Relaxed crystal structures

TaRuB (Pmma), relaxed in r2SCAN+rVV10:
{"group": "Pmma", "cell": {"a": 10.802, "b": 3.172, "c": 6.311}, "sites": [["Ta", "2e", 0.25, 0, 0.1444], ["Ta", "4i", 0.044, 0, 0.7773], ["Ru", "2f", 0.25, 0.5, 0.7986], ["Ru", "4j", 0.125, 0.5, 0.4265], ["B", "2e", 0.25, 0, 0.5508], ["B", "4j", 0.0842, 0.5, 0.0501]]}

TaNiB (Cmcm), relaxed in r2SCAN+rVV10:
{"group": "Cmcm", "cell": {"a": 3.258, "b": 13.18, "c": 3.047}, "sites": [["Ta", "4c", 0, 0.0991, 0.25], ["Ni", "4c", 0, 0.2956, 0.25], ["B", "4c", 0, 0.4645, 0.25]]}

TaNiB2 (Pnma), relaxed in r2SCAN+rVV10:
{"group": "Pnma", "cell": {"a": 5.98, "b": 3.104, "c": 8.116}, "sites": [["Ta", "4c", 0.1333, 0.25, 0.1328], ["Ni", "4c", 0.0004, 0.25, 0.6157], ["B", "4c", 0.1713, 0.25, 0.8317], ["B", "4c", 0.241, 0.25, 0.4244]]}

Ba2YbTaO6 (Fm-3m), relaxed in r2SCAN+rVV10:
{"group": "Fm-3m", "cell": {"a": 8.372}, "sites": [["Ba", "8c", 0.25, 0.25, 0.25], ["Yb", "4a", 0, 0, 0], ["Ta", "4b", 0.5, 0.5, 0.5], ["O", "24e", 0.2623, 0, 0]]}

Ba2YbTaO6 (Fm-3m), relaxed in r2SCAN:
{"group": "Fm-3m", "cell": {"a": 8.399}, "sites": [["Ba", "8c", 0.25, 0.25, 0.25], ["Yb", "4a", 0, 0, 0], ["Ta", "4b", 0.5, 0.5, 0.5], ["O", "24e", 0.2626, 0, 0]]}

TaRhSi (Pnma), relaxed in r2SCAN+rVV10:
{"group": "Pnma", "cell": {"a": 6.362, "b": 3.729, "c": 7.278}, "sites": [["Ta", "4c", 0.0254, 0.25, 0.1729], ["Rh", "4c", 0.1444, 0.25, 0.5639], ["Si", "4c", 0.2679, 0.25, 0.8754]]}

Ta5Ge3B (P63/mcm), relaxed in r2SCAN+rVV10:
{"group": "P6_3/mcm", "cell": {"a": 7.668, "c": 5.309}, "sites": [["Ta", "4d", "1/3", "2/3", 0], ["Ta", "6g", 0.2445, 0, 0.25], ["Ge", "6g", 0.5986, 0, 0.25], ["B", "2b", 0, 0, 0]]}

TaReSi (P-62m), relaxed in r2SCAN+rVV10:
{"group": "P-62m", "cell": {"a": 6.82, "c": 3.272}, "sites": [["Ta", "3f", 0.4006, 0, 0], ["Re", "3g", 0.7401, 0, 0.5], ["Si", "1a", 0, 0, 0], ["Si", "2d", "1/3", "2/3", 0.5]]}

TaReSi (Pnma), relaxed in r2SCAN+rVV10:
{"group": "Pnma", "cell": {"a": 6.101, "b": 3.937, "c": 7.51}, "sites": [["Ta", "4c", 0.0318, 0.25, 0.1737], ["Re", "4c", 0.1645, 0.25, 0.5513], ["Si", "4c", 0.2741, 0.25, 0.8647]]}

Ta3Ru5B2 (P4/mbm), relaxed in r2SCAN+rVV10:
{"group": "P4/mbm", "cell": {"a": 9.369, "c": 2.99}, "sites": [["Ta", "2a", 0, 0, 0], ["Ta", "4g", 0.1762, 0.6762, 0], ["Ru", "2c", 0, 0.5, 0.5], ["Ru", "8j", 0.0712, 0.218, 0.5], ["B", "4g", 0.3787, 0.8787, 0]]}

W3Ru5B2 (P4/mbm), relaxed in r2SCAN+rVV10:
{"group": "P4/mbm", "cell": {"a": 9.438, "c": 2.857}, "sites": [["W", "2a", 0, 0, 0], ["W", "4g", 0.1794, 0.6794, 0], ["Ru", "2c", 0, 0.5, 0.5], ["Ru", "8j", 0.0718, 0.2202, 0.5], ["B", "4g", 0.379, 0.879, 0]]}

Ta7Ru6B8 (P6/m), relaxed in r2SCAN+rVV10:
{"group": "P6/m", "cell": {"a": 9.507, "c": 3.096}, "sites": [["Ta", "1a", 0, 0, 0], ["Ta", "6j", 0.0867, 0.3629, 0], ["Ru", "6k", 0.1534, 0.6395, 0.5], ["B", "2c", "1/3", "2/3", 0], ["B", "6k", 0.0653, 0.8462, 0.5]]}

Ta2CrB2 (P4/mbm), relaxed in r2SCAN+rVV10:
{"group": "P4/mbm", "cell": {"a": 5.905, "c": 3.217}, "sites": [["Ta", "4g", 0.1808, 0.6808, 0], ["Cr", "2b", 0, 0, 0.5], ["B", "4h", 0.3887, 0.8887, 0.5]]}
